Relaxed structures from a DFT study of an adatom of Co on free-standing monolayer 2H-MoSe2

They can include metastable forms and reference structures, such as a clean host or a free molecule. Learned potentials proposed many of the starting structures, and made any amorphous part.

A slab (CoMo36Se72, net moment 3 μB), relaxed in HSE06:
109
Lattice="19.6876 0 0 -9.8438 17.05 0 0 0 19" pbc="T T F"
Se -0.001 1.894 6.985
Se 3.281 1.898 6.978
Se 6.563 1.894 6.976
Se 9.844 1.893 6.977
Se 13.126 1.898 6.981
Se 16.408 1.895 6.987
Se -1.641 4.735 6.983
Se 1.643 4.735 6.977
Se 4.922 4.736 6.975
Se 8.204 4.735 6.973
Se 11.484 4.736 6.976
Se 14.763 4.735 6.98
Se -3.281 7.575 6.98
Se -0.001 7.575 6.98
Se 3.28 7.579 6.975
Se 6.562 7.577 6.972
Se 9.844 7.577 6.972
Se 13.125 7.578 6.975
Se -4.921 10.42 6.977
Se -1.64 10.419 6.979
Se 1.64 10.42 6.978
Se 4.92 10.42 6.975
Se 8.203 10.418 6.973
Se 11.485 10.419 6.974
Se -6.564 13.262 6.979
Se -3.281 13.262 6.979
Se 0.002 13.262 6.979
Se 3.283 13.264 6.98
Se 6.565 13.26 6.977
Se 9.842 13.259 6.976
Se -8.204 16.103 6.982
Se -4.924 16.104 6.98
Se -1.64 16.102 6.978
Se 1.644 16.104 6.982
Se 4.924 16.104 6.983
Se 8.203 16.105 6.984
Mo 0.001 0 8.637
Mo 3.28 0.004 8.631
Mo 6.563 0 8.628
Mo 9.844 0 8.629
Mo 13.127 0.004 8.633
Mo 16.407 0 8.638
Mo -1.639 2.843 8.638
Mo 1.648 2.847 8.626
Mo 4.925 2.843 8.626
Mo 8.203 2.842 8.625
Mo 11.481 2.842 8.628
Mo 14.759 2.847 8.628
Mo 0.003 5.681 8.631
Mo 3.284 5.686 8.626
Mo 6.564 5.684 8.623
Mo 9.843 5.684 8.624
Mo 13.123 5.687 8.627
Mo 16.403 5.681 8.632
Mo -4.923 8.526 8.627
Mo -1.641 8.525 8.63
Mo 1.641 8.526 8.627
Mo 4.922 8.525 8.624
Mo 8.203 8.523 8.622
Mo 11.483 8.524 8.624
Mo -6.563 11.366 8.626
Mo -3.281 11.367 8.628
Mo 0 11.367 8.629
Mo 3.281 11.367 8.627
Mo 6.561 11.363 8.625
Mo 9.844 11.363 8.624
Mo -4.922 14.208 8.629
Mo -1.64 14.209 8.629
Mo 1.641 14.209 8.631
Mo 4.926 14.207 8.631
Mo 8.204 14.2 8.624
Mo 11.482 14.206 8.63
Se -0.016 1.884 10.304
Se 3.289 1.899 10.281
Se 6.564 1.896 10.277
Se 9.841 1.895 10.278
Se 13.118 1.899 10.283
Se 16.425 1.885 10.306
Se -1.64 4.743 10.285
Se 1.648 4.741 10.281
Se 4.925 4.738 10.274
Se 8.203 4.738 10.275
Se 11.481 4.739 10.276
Se 14.758 4.742 10.283
Se -3.283 7.579 10.279
Se 0.001 7.579 10.278
Se 3.283 7.579 10.276
Se 6.564 7.577 10.274
Se 9.842 7.577 10.274
Se 13.122 7.58 10.277
Se -4.922 10.42 10.277
Se -1.64 10.42 10.279
Se 1.641 10.419 10.278
Se 4.922 10.417 10.276
Se 8.203 10.415 10.273
Se 11.484 10.417 10.275
Se -6.563 13.258 10.278
Se -3.281 13.261 10.279
Se 0 13.261 10.28
Se 3.283 13.26 10.279
Se 6.564 13.252 10.28
Se 9.845 13.251 10.279
Se -8.197 16.099 10.283
Se -4.921 16.104 10.278
Se -1.641 16.103 10.278
Se 1.64 16.104 10.28
Se 4.918 16.099 10.285
Se 8.205 16.12 10.304
Co 18.049 0.946 12.028

A slab (CoMo36Se72, net moment 1 μB), relaxed in HSE06:
109
Lattice="19.6876 0 0 -9.8438 17.05 0 0 0 19" pbc="T T F"
Se -0.001 1.894 6.991
Se 3.281 1.899 6.985
Se 6.563 1.894 6.981
Se 9.844 1.894 6.981
Se 13.126 1.899 6.986
Se 16.408 1.894 6.992
Se -1.641 4.734 6.99
Se 1.644 4.733 6.985
Se 4.923 4.736 6.981
Se 8.204 4.736 6.979
Se 11.485 4.736 6.982
Se 14.762 4.733 6.986
Se -3.281 7.574 6.986
Se 0 7.574 6.986
Se 3.281 7.578 6.98
Se 6.563 7.577 6.978
Se 9.844 7.577 6.978
Se 13.126 7.578 6.981
Se -4.921 10.419 6.982
Se -1.64 10.419 6.983
Se 1.641 10.419 6.982
Se 4.921 10.42 6.98
Se 8.203 10.419 6.98
Se 11.485 10.419 6.98
Se -6.565 13.263 6.985
Se -3.281 13.262 6.983
Se 0.001 13.262 6.983
Se 3.285 13.263 6.985
Se 6.567 13.26 6.985
Se 9.84 13.259 6.985
Se -8.205 16.104 6.989
Se -4.925 16.104 6.985
Se -1.64 16.103 6.983
Se 1.645 16.105 6.986
Se 4.924 16.104 6.99
Se 8.203 16.105 6.991
Mo 0 -0.001 8.644
Mo 3.28 0.005 8.637
Mo 6.563 0.001 8.633
Mo 9.844 0 8.633
Mo 13.127 0.005 8.638
Mo 16.407 0 8.645
Mo -1.64 2.841 8.645
Mo 1.649 2.847 8.635
Mo 4.926 2.843 8.632
Mo 8.203 2.842 8.63
Mo 11.481 2.842 8.634
Mo 14.758 2.846 8.636
Mo 0.005 5.68 8.638
Mo 3.284 5.686 8.632
Mo 6.564 5.684 8.629
Mo 9.843 5.684 8.629
Mo 13.123 5.686 8.633
Mo 16.402 5.68 8.638
Mo -4.923 8.525 8.633
Mo -1.64 8.525 8.634
Mo 1.642 8.525 8.632
Mo 4.923 8.524 8.63
Mo 8.204 8.523 8.629
Mo 11.484 8.524 8.63
Mo -6.563 11.366 8.632
Mo -3.281 11.367 8.633
Mo 0 11.367 8.633
Mo 3.282 11.366 8.632
Mo 6.562 11.363 8.632
Mo 9.845 11.362 8.632
Mo -4.921 14.208 8.634
Mo -1.64 14.208 8.633
Mo 1.641 14.208 8.635
Mo 4.927 14.206 8.637
Mo 8.203 14.199 8.635
Mo 11.48 14.206 8.637
Se -0.019 1.883 10.314
Se 3.291 1.899 10.288
Se 6.565 1.895 10.282
Se 9.841 1.895 10.283
Se 13.116 1.899 10.29
Se 16.427 1.883 10.315
Se -1.64 4.744 10.292
Se 1.65 4.742 10.289
Se 4.926 4.738 10.281
Se 8.203 4.737 10.28
Se 11.481 4.738 10.281
Se 14.757 4.742 10.29
Se -3.283 7.578 10.284
Se 0.002 7.578 10.283
Se 3.284 7.58 10.282
Se 6.564 7.577 10.28
Se 9.843 7.577 10.28
Se 13.123 7.58 10.283
Se -4.922 10.42 10.282
Se -1.64 10.42 10.284
Se 1.641 10.419 10.282
Se 4.922 10.416 10.282
Se 8.204 10.415 10.28
Se 11.485 10.416 10.282
Se -6.563 13.259 10.283
Se -3.28 13.261 10.284
Se 0 13.261 10.284
Se 3.282 13.259 10.284
Se 6.563 13.25 10.288
Se 9.845 13.25 10.288
Se -8.196 16.098 10.291
Se -4.921 16.104 10.283
Se -1.641 16.103 10.283
Se 1.64 16.104 10.284
Se 4.916 16.098 10.291
Se 8.204 16.124 10.313
Co 18.048 0.945 12.022

A slab (CoMo36Se72, charge +2, net moment 1 μB), relaxed in HSE06:
109
Lattice="19.6876 0 0 -9.8438 17.05 0 0 0 19" pbc="T T F"
Se 6.557 1.895 7.15
Se 9.844 1.898 7.141
Se 13.131 1.895 7.15
Se 8.206 4.735 7.14
Se 11.483 4.734 7.14
Se -3.284 7.573 7.141
Se 0 7.569 7.149
Se 3.285 7.573 7.142
Se 6.563 7.576 7.14
Se 9.844 7.58 7.139
Se 13.126 7.576 7.14
Se -4.924 10.422 7.141
Se -1.64 10.417 7.14
Se 1.641 10.417 7.14
Se 4.925 10.422 7.141
Se -3.291 13.264 7.147
Se 0.001 13.265 7.139
Se 3.292 13.264 7.147
Se -1.641 16.103 7.143
Se 1.642 16.103 7.143
Se 0 1.879 7.223
Se 3.282 1.892 7.176
Se 16.407 1.892 7.175
Se -1.64 4.723 7.165
Se 1.641 4.723 7.165
Se 4.922 4.733 7.153
Se 14.766 4.733 7.152
Se 8.21 10.42 7.152
Se 11.479 10.42 7.152
Se -6.571 13.265 7.168
Se 6.573 13.264 7.168
Se 9.844 13.265 7.173
Se -8.219 16.11 7.221
Se -4.931 16.112 7.166
Se 4.932 16.112 7.166
Se 8.22 16.11 7.222
Mo 3.295 0.014 8.842
Mo 6.572 0.002 8.804
Mo 9.845 0.004 8.793
Mo 13.117 0.002 8.804
Mo 16.394 0.014 8.842
Mo 1.666 2.847 8.842
Mo 4.929 2.845 8.816
Mo 8.202 2.842 8.796
Mo 11.486 2.841 8.796
Mo 14.76 2.845 8.816
Mo 18.022 2.848 8.842
Mo -3.282 5.687 8.804
Mo 0.001 5.681 8.812
Mo 3.283 5.687 8.804
Mo 6.57 5.683 8.796
Mo 9.845 5.687 8.792
Mo 13.119 5.683 8.796
Mo -4.922 8.528 8.793
Mo -1.646 8.523 8.794
Mo 1.647 8.523 8.794
Mo 4.923 8.528 8.793
Mo 8.203 8.519 8.796
Mo 11.486 8.519 8.796
Mo -3.28 11.364 8.794
Mo 0.001 11.37 8.79
Mo 3.281 11.365 8.794
Mo 6.563 11.356 8.804
Mo 9.844 11.366 8.816
Mo 13.126 11.356 8.804
Mo -4.921 14.212 8.812
Mo -1.643 14.206 8.794
Mo 1.644 14.206 8.794
Mo 4.922 14.212 8.813
Mo 8.211 14.185 8.842
Mo 11.478 14.185 8.841
Mo 0.001 0 8.886
Se 9.844 1.897 10.447
Se 8.21 4.737 10.447
Se 11.479 4.737 10.447
Se 0 7.588 10.45
Se 6.562 7.576 10.447
Se 9.844 7.575 10.448
Se 13.127 7.576 10.447
Se -1.637 10.419 10.444
Se 1.638 10.419 10.444
Se 0 13.261 10.445
Se -1.629 16.099 10.449
Se 1.63 16.099 10.449
Se 3.31 1.908 10.489
Se 6.577 1.896 10.459
Se 13.111 1.896 10.459
Se 16.379 1.908 10.489
Se 0 1.98 10.511
Se 4.933 4.75 10.456
Se 14.756 4.75 10.456
Se -1.653 4.764 10.471
Se 1.654 4.764 10.471
Se -3.286 7.585 10.45
Se 3.287 7.586 10.45
Se -4.915 10.414 10.45
Se 4.916 10.414 10.451
Se 8.2 10.403 10.457
Se 11.489 10.403 10.456
Se -6.543 13.233 10.467
Se 6.544 13.232 10.467
Se 9.844 13.232 10.491
Se -3.274 13.255 10.452
Se 3.276 13.255 10.452
Se -8.13 16.058 10.513
Se -4.888 16.103 10.469
Se 4.89 16.103 10.47
Se 8.132 16.058 10.513
Co 0.001 0.001 11.861

A slab (CoMo36Se72, charge -1), relaxed in r2SCAN+rVV10:
109
Lattice="19.822 0 0 -9.911 17.1663 0 0 0 19" pbc="T T F"
Se 0.001 1.89 7.424
Se 3.299 1.904 7.393
Se 6.601 1.906 7.377
Se 9.911 1.906 7.371
Se 13.222 1.906 7.377
Se 16.524 1.904 7.393
Se -1.648 4.763 7.381
Se 1.649 4.763 7.382
Se 4.952 4.763 7.377
Se 8.258 4.767 7.371
Se 11.565 4.767 7.371
Se 14.871 4.763 7.377
Se -3.301 7.63 7.368
Se 0.001 7.626 7.372
Se 3.302 7.63 7.368
Se 6.607 7.629 7.371
Se 9.912 7.631 7.371
Se 13.216 7.629 7.371
Se -4.953 10.491 7.368
Se -1.651 10.49 7.367
Se 1.652 10.49 7.367
Se 4.955 10.491 7.368
Se 8.262 10.497 7.377
Se 11.561 10.497 7.377
Se -6.609 13.357 7.381
Se -3.306 13.352 7.372
Se 0 13.35 7.367
Se 3.306 13.352 7.372
Se 6.61 13.357 7.381
Se 9.912 13.357 7.393
Se -8.274 16.221 7.424
Se -4.961 16.211 7.381
Se -1.652 16.21 7.368
Se 1.653 16.21 7.368
Se 4.962 16.211 7.382
Se 8.275 16.221 7.424
Mo 4.956 2.861 9.042
Mo 8.26 2.86 9.028
Mo 11.563 2.86 9.028
Mo 14.867 2.861 9.042
Mo -3.303 5.73 9.03
Mo 0.001 5.728 9.038
Mo 3.304 5.73 9.03
Mo 6.607 5.722 9.028
Mo 9.912 5.722 9.026
Mo 13.216 5.722 9.028
Mo -4.952 8.584 9.025
Mo -1.651 8.586 9.026
Mo 1.652 8.586 9.026
Mo 4.953 8.584 9.025
Mo 8.259 8.583 9.028
Mo 11.564 8.583 9.028
Mo -6.599 11.44 9.03
Mo -3.3 11.443 9.026
Mo 0.001 11.444 9.024
Mo 3.301 11.443 9.026
Mo 6.6 11.44 9.03
Mo 9.912 11.444 9.042
Mo -4.95 14.302 9.037
Mo -1.649 14.302 9.026
Mo 1.65 14.302 9.026
Mo 4.951 14.302 9.037
Mo -3.296 17.161 9.03
Mo 0 17.163 9.025
Mo 3.297 17.161 9.03
Mo 0 -0.001 9.074
Mo 3.321 0.009 9.053
Mo 16.502 0.009 9.053
Mo 1.669 2.87 9.053
Mo 18.154 2.87 9.053
Mo 8.26 14.286 9.053
Mo 11.564 14.286 9.053
Se 3.31 1.91 10.714
Se 6.613 1.904 10.688
Se 9.911 1.904 10.682
Se 13.21 1.904 10.688
Se 16.513 1.91 10.714
Se -1.659 4.787 10.696
Se 1.66 4.787 10.696
Se 4.956 4.774 10.688
Se 8.26 4.768 10.683
Se 11.563 4.768 10.683
Se 14.867 4.774 10.688
Se -3.302 7.636 10.685
Se 0.001 7.637 10.686
Se 3.304 7.636 10.685
Se 6.606 7.63 10.682
Se 9.912 7.629 10.683
Se 13.217 7.63 10.682
Se -4.948 10.487 10.685
Se -1.649 10.491 10.683
Se 1.65 10.491 10.683
Se 4.949 10.487 10.685
Se 8.255 10.487 10.688
Se 11.568 10.487 10.688
Se -6.594 13.335 10.696
Se -3.296 13.347 10.686
Se 0.001 13.349 10.683
Se 3.297 13.347 10.686
Se 6.595 13.335 10.696
Se 9.912 13.344 10.714
Se -4.935 16.209 10.696
Se -1.645 16.208 10.685
Se 1.646 16.208 10.685
Se 4.935 16.209 10.696
Se 0 2.002 10.804
Se -8.176 16.164 10.804
Se 8.177 16.164 10.804
Co 0 -0.001 11.633

A slab (CoMo36Se72, charge -1), relaxed in r2SCAN+rVV10:
109
Lattice="19.822 0 0 -9.911 17.1663 0 0 0 19" pbc="T T F"
Se 3.291 1.896 7.64
Se 6.604 1.898 7.6
Se 9.916 1.898 7.6
Se 13.228 1.896 7.64
Se 1.637 4.762 7.641
Se 4.948 4.763 7.597
Se 8.26 4.763 7.586
Se 11.572 4.763 7.597
Se 14.883 4.762 7.64
Se -3.295 7.617 7.626
Se -0.007 7.617 7.626
Se 3.294 7.63 7.6
Se 6.604 7.631 7.586
Se 9.916 7.631 7.586
Se 13.226 7.63 7.6
Se -4.95 10.493 7.609
Se -1.651 10.488 7.613
Se 1.648 10.493 7.609
Se 4.95 10.498 7.6
Se 8.26 10.5 7.597
Se 11.57 10.498 7.6
Se -6.613 13.364 7.626
Se -3.305 13.352 7.614
Se 0.003 13.352 7.614
Se 3.311 13.364 7.626
Se 6.606 13.368 7.64
Se 9.914 13.368 7.641
Se -4.969 16.211 7.626
Se -1.651 16.207 7.609
Se 1.667 16.211 7.626
Se -1.651 4.742 7.682
Se -8.281 16.225 7.682
Se 4.979 16.225 7.682
Se -0.021 1.894 7.759
Se 16.541 1.895 7.759
Se 8.26 16.237 7.758
Mo 8.26 2.858 9.248
Mo 6.609 5.722 9.242
Mo 9.911 5.722 9.242
Mo 4.954 8.584 9.248
Mo 8.26 8.581 9.242
Mo 11.566 8.584 9.248
Mo 1.68 2.876 9.314
Mo 4.969 2.863 9.265
Mo 11.551 2.863 9.265
Mo 14.839 2.876 9.313
Mo -3.304 5.735 9.307
Mo 0.002 5.735 9.307
Mo 3.313 5.732 9.265
Mo 13.207 5.732 9.265
Mo -4.953 8.587 9.267
Mo -1.651 8.59 9.279
Mo 1.651 8.588 9.267
Mo -6.601 11.443 9.267
Mo -3.301 11.445 9.269
Mo -0.001 11.445 9.269
Mo 3.299 11.443 9.267
Mo 6.604 11.431 9.265
Mo 9.917 11.431 9.265
Mo -8.247 14.297 9.307
Mo -4.948 14.301 9.279
Mo -1.651 14.302 9.269
Mo 1.646 14.301 9.279
Mo 4.945 14.297 9.307
Mo 8.26 14.273 9.314
Mo -6.595 17.161 9.307
Mo -3.3 17.162 9.267
Mo -0.002 17.162 9.267
Mo 3.292 17.161 9.307
Mo -1.651 2.871 9.411
Mo -9.904 17.161 9.411
Mo 6.602 17.161 9.411
Se 3.356 1.913 10.949
Se 6.622 1.91 10.916
Se 9.898 1.91 10.916
Se 13.163 1.913 10.949
Se 1.684 4.81 10.949
Se 4.972 4.777 10.912
Se 8.26 4.772 10.898
Se 11.548 4.777 10.912
Se 14.836 4.81 10.949
Se 3.314 7.64 10.916
Se 6.611 7.627 10.898
Se 9.909 7.627 10.898
Se 13.206 7.639 10.916
Se -3.308 7.653 10.942
Se 0.006 7.653 10.942
Se -4.953 10.491 10.925
Se -1.651 10.498 10.93
Se 1.651 10.491 10.925
Se 4.952 10.477 10.916
Se 8.26 10.472 10.912
Se 11.568 10.477 10.916
Se -6.588 13.335 10.942
Se -3.296 13.347 10.93
Se -0.006 13.347 10.93
Se 3.286 13.335 10.942
Se 6.588 13.303 10.949
Se 9.932 13.303 10.949
Se -4.932 16.205 10.942
Se -1.651 16.21 10.925
Se 1.63 16.205 10.942
Se -1.651 4.813 10.998
Se -8.22 16.19 10.997
Se 4.918 16.19 10.997
Se 0.178 2.01 11.172
Se 16.342 2.01 11.172
Se 8.26 16.007 11.172
Co 18.171 0.953 11.414

A slab (CoMo36Se72, charge -1, net moment 2 μB), relaxed in r2SCAN+rVV10:
109
Lattice="19.822 0 0 -9.911 17.1663 0 0 0 19" pbc="T T F"
Se 3.298 1.901 7.337
Se 6.6 1.906 7.321
Se 9.909 1.907 7.309
Se 13.216 1.909 7.32
Se 16.515 1.909 7.331
Se -1.651 4.757 7.333
Se 1.648 4.752 7.335
Se 4.953 4.758 7.323
Se 8.257 4.767 7.31
Se 11.562 4.769 7.31
Se 14.866 4.766 7.32
Se -3.301 7.629 7.313
Se 0.001 7.622 7.316
Se 3.303 7.628 7.312
Se 6.608 7.628 7.31
Se 9.911 7.631 7.311
Se 13.214 7.631 7.31
Se -4.952 10.491 7.313
Se -1.65 10.489 7.311
Se 1.654 10.489 7.311
Se 4.956 10.491 7.312
Se 8.266 10.497 7.323
Se 11.561 10.496 7.322
Se 0.002 13.35 7.311
Se -6.612 13.358 7.335
Se -3.306 13.352 7.315
Se 3.31 13.354 7.316
Se 6.619 13.362 7.335
Se 9.913 13.358 7.337
Se -4.964 16.212 7.335
Se -1.651 16.209 7.312
Se 1.653 16.21 7.312
Se 4.967 16.217 7.332
Se -0.007 1.878 7.394
Se -8.273 16.219 7.379
Se 8.282 16.233 7.396
Mo 3.316 0.015 9.008
Mo 9.912 0.001 8.966
Mo 13.206 -0.001 8.973
Mo 16.497 0.038 9.002
Mo 1.68 2.854 9.005
Mo 4.952 2.854 8.988
Mo 8.262 2.86 8.969
Mo 11.555 2.863 8.968
Mo 14.865 2.862 8.986
Mo 18.127 2.86 9.003
Mo -3.307 5.73 8.974
Mo -0.001 5.727 8.985
Mo 3.306 5.728 8.974
Mo 6.61 5.724 8.969
Mo 9.91 5.722 8.965
Mo 13.209 5.727 8.968
Mo -1.647 8.584 8.969
Mo 1.65 8.584 8.969
Mo 4.958 8.581 8.967
Mo 8.258 8.579 8.969
Mo 11.564 8.58 8.969
Mo 14.865 8.581 8.967
Mo -6.599 11.436 8.975
Mo -3.298 11.445 8.97
Mo 0.003 11.442 8.967
Mo 3.302 11.445 8.969
Mo 6.603 11.438 8.974
Mo 9.915 11.449 8.988
Mo -4.945 14.298 8.986
Mo -1.65 14.299 8.969
Mo 1.653 14.301 8.969
Mo 4.95 14.303 8.985
Mo 8.28 14.282 9.005
Mo 11.555 14.285 9.008
Mo -3.293 17.163 8.974
Mo -9.884 17.153 9.054
Se 6.618 1.905 10.631
Se 9.91 1.906 10.625
Se 13.2 1.909 10.629
Se -1.665 4.789 10.64
Se 1.664 4.786 10.637
Se 4.96 4.774 10.63
Se 8.26 4.769 10.624
Se 11.559 4.77 10.623
Se 14.857 4.78 10.63
Se -3.304 7.636 10.626
Se 0.001 7.638 10.631
Se 3.305 7.635 10.626
Se 6.608 7.629 10.625
Se 9.911 7.627 10.624
Se 13.215 7.63 10.625
Se -4.947 10.484 10.626
Se -1.647 10.49 10.625
Se 1.652 10.49 10.625
Se 4.951 10.485 10.626
Se 8.256 10.482 10.63
Se 11.569 10.481 10.632
Se -6.59 13.328 10.641
Se -3.291 13.344 10.633
Se 0.002 13.348 10.625
Se 3.297 13.346 10.631
Se 6.597 13.332 10.638
Se -4.927 16.208 10.641
Se -1.642 16.207 10.626
Se 1.646 16.209 10.625
Se 4.931 16.214 10.639
Se 3.32 1.913 10.673
Se 16.492 1.923 10.672
Se -0.012 2.017 10.749
Se 9.914 13.333 10.673
Se 8.159 16.167 10.748
Se -8.142 16.144 10.772
Co -9.87 17.145 11.691

A slab (CoMo36Se72, charge -1, net moment 4 μB), relaxed in r2SCAN+rVV10:
109
Lattice="19.822 0 0 -9.911 17.1663 0 0 0 19" pbc="T T F"
Se 3.306 1.907 7.223
Se 6.605 1.907 7.207
Se 9.913 1.905 7.196
Se 13.221 1.908 7.207
Se 16.52 1.907 7.224
Se -1.647 4.752 7.223
Se 1.653 4.753 7.223
Se 4.958 4.763 7.206
Se 8.261 4.767 7.197
Se 11.566 4.767 7.197
Se 14.87 4.763 7.206
Se -3.3 7.626 7.2
Se 0.003 7.619 7.204
Se 3.306 7.627 7.199
Se 6.609 7.629 7.195
Se 9.913 7.628 7.196
Se 13.218 7.629 7.196
Se -4.954 10.491 7.2
Se -1.649 10.489 7.199
Se 1.655 10.489 7.199
Se 4.959 10.49 7.199
Se 8.265 10.491 7.206
Se 11.562 10.492 7.207
Se 9.913 13.35 7.224
Se -6.616 13.359 7.223
Se -3.309 13.355 7.205
Se 0.003 13.351 7.199
Se 3.315 13.355 7.204
Se 6.621 13.358 7.223
Se -4.966 16.216 7.223
Se -1.651 16.211 7.2
Se 1.657 16.212 7.2
Se 4.971 16.217 7.223
Se 0.002 1.876 7.284
Se -8.28 16.225 7.286
Se 8.287 16.226 7.285
Mo 9.913 5.721 8.85
Mo 3.323 0.032 8.895
Mo 6.617 0.001 8.862
Mo 9.914 0 8.853
Mo 13.211 0.001 8.862
Mo 16.505 0.031 8.896
Mo 1.69 2.858 8.895
Mo 4.961 2.862 8.871
Mo 8.266 2.86 8.854
Mo 11.561 2.859 8.854
Mo 14.865 2.862 8.872
Mo 18.137 2.857 8.895
Mo -3.306 5.725 8.862
Mo 0.003 5.723 8.873
Mo 3.312 5.726 8.861
Mo 6.612 5.726 8.853
Mo 13.215 5.725 8.853
Mo -4.954 8.581 8.852
Mo -1.646 8.581 8.855
Mo 1.653 8.581 8.855
Mo 4.96 8.581 8.852
Mo 8.259 8.577 8.853
Mo 11.567 8.579 8.853
Mo -6.603 11.436 8.862
Mo -3.299 11.445 8.855
Mo 0.003 11.443 8.853
Mo 3.306 11.445 8.855
Mo 6.608 11.435 8.861
Mo 9.913 11.439 8.872
Mo -4.952 14.303 8.874
Mo -1.65 14.302 8.856
Mo 1.657 14.302 8.855
Mo 4.957 14.302 8.873
Mo 8.281 14.274 8.895
Mo 11.546 14.272 8.896
Mo -9.908 17.165 8.967
Se 6.622 1.91 10.516
Se 9.913 1.906 10.509
Se 13.204 1.91 10.517
Se -1.662 4.791 10.528
Se 1.668 4.791 10.528
Se 4.968 4.777 10.516
Se 8.265 4.769 10.506
Se 11.562 4.769 10.507
Se 14.859 4.777 10.517
Se -3.303 7.635 10.511
Se 0.003 7.636 10.517
Se 3.309 7.636 10.511
Se 6.609 7.629 10.51
Se 9.913 7.624 10.506
Se 13.217 7.629 10.509
Se -4.947 10.483 10.511
Se -1.647 10.49 10.509
Se 1.653 10.49 10.509
Se 4.953 10.483 10.511
Se 8.258 10.475 10.516
Se 11.569 10.476 10.516
Se -6.59 13.327 10.529
Se -3.294 13.346 10.517
Se 0.003 13.348 10.509
Se 3.3 13.346 10.517
Se 6.596 13.326 10.528
Se -4.926 16.211 10.529
Se -1.641 16.21 10.511
Se 1.647 16.21 10.511
Se 4.931 16.21 10.529
Se 3.335 1.924 10.56
Se 16.491 1.924 10.561
Se 0.003 2.007 10.61
Se 9.913 13.316 10.56
Se -8.168 16.16 10.61
Se 8.174 16.16 10.611
Co 0.001 -0.001 11.805

A slab (CoMo36Se72, charge -1), relaxed in HSE06:
109
Lattice="19.6876 0 0 -9.8438 17.05 0 0 0 19" pbc="T T F"
Se 0.001 1.87 7.437
Se 3.276 1.892 7.399
Se 6.556 1.894 7.381
Se 9.844 1.894 7.374
Se 13.132 1.893 7.382
Se 16.412 1.891 7.4
Se -1.637 4.728 7.387
Se 1.637 4.729 7.387
Se 4.918 4.731 7.382
Se 8.202 4.735 7.375
Se 11.486 4.735 7.375
Se 14.77 4.73 7.382
Se -3.279 7.578 7.372
Se 0 7.573 7.376
Se 3.28 7.578 7.372
Se 6.562 7.578 7.375
Se 9.844 7.579 7.375
Se 13.126 7.578 7.375
Se -4.921 10.421 7.372
Se -1.64 10.42 7.37
Se 1.641 10.42 7.37
Se 4.922 10.421 7.373
Se 8.206 10.426 7.383
Se 11.482 10.425 7.382
Se -6.567 13.268 7.388
Se -3.285 13.263 7.376
Se 0 13.261 7.37
Se 3.286 13.263 7.376
Se 6.568 13.268 7.388
Se 9.844 13.266 7.4
Se -8.224 16.114 7.436
Se -4.93 16.103 7.387
Se -1.641 16.101 7.372
Se 1.642 16.101 7.372
Se 4.931 16.103 7.388
Se 8.224 16.114 7.438
Mo 4.923 2.842 9.04
Mo 8.204 2.841 9.025
Mo 11.484 2.841 9.025
Mo 14.765 2.842 9.041
Mo -3.281 5.692 9.028
Mo 0 5.688 9.035
Mo 3.281 5.692 9.028
Mo 6.563 5.684 9.025
Mo 9.844 5.683 9.023
Mo 13.126 5.684 9.025
Mo -4.919 8.526 9.022
Mo -1.64 8.528 9.022
Mo 1.64 8.528 9.022
Mo 4.92 8.526 9.022
Mo 8.202 8.525 9.025
Mo 11.486 8.525 9.025
Mo -6.555 11.363 9.028
Mo -3.278 11.366 9.022
Mo 0 11.367 9.02
Mo 3.279 11.366 9.022
Mo 6.556 11.362 9.028
Mo 9.844 11.365 9.041
Mo -4.918 14.206 9.035
Mo -1.638 14.206 9.022
Mo 1.638 14.206 9.022
Mo 4.918 14.206 9.036
Mo -3.274 17.046 9.027
Mo 0 17.047 9.022
Mo 3.274 17.046 9.028
Mo 0.001 0 9.094
Mo 3.298 0.012 9.051
Mo 16.39 0.012 9.053
Mo 18.029 2.85 9.052
Mo 1.66 2.85 9.052
Mo 8.205 14.187 9.053
Mo 11.482 14.188 9.052
Se 3.289 1.898 10.705
Se 6.569 1.891 10.679
Se 9.844 1.892 10.672
Se 13.119 1.892 10.679
Se 16.399 1.899 10.707
Se 4.923 4.743 10.679
Se 8.204 4.736 10.673
Se 11.484 4.736 10.673
Se 14.765 4.743 10.679
Se -1.648 4.755 10.687
Se 1.648 4.755 10.687
Se -3.28 7.585 10.674
Se 0 7.586 10.676
Se 3.281 7.585 10.674
Se 6.56 7.579 10.673
Se 9.844 7.577 10.673
Se 13.128 7.579 10.672
Se -4.915 10.416 10.674
Se -1.638 10.421 10.671
Se 1.639 10.421 10.671
Se 4.915 10.416 10.675
Se 8.198 10.415 10.679
Se 11.491 10.415 10.679
Se -6.55 13.245 10.686
Se 6.55 13.245 10.687
Se -3.274 13.257 10.676
Se 0 13.259 10.671
Se 3.274 13.257 10.676
Se 9.845 13.252 10.707
Se -4.902 16.1 10.686
Se -1.635 16.098 10.674
Se 1.635 16.098 10.674
Se 4.902 16.1 10.687
Se 0.001 1.995 10.798
Se -8.116 16.053 10.798
Se 8.116 16.052 10.799
Co 0.001 0.001 11.63
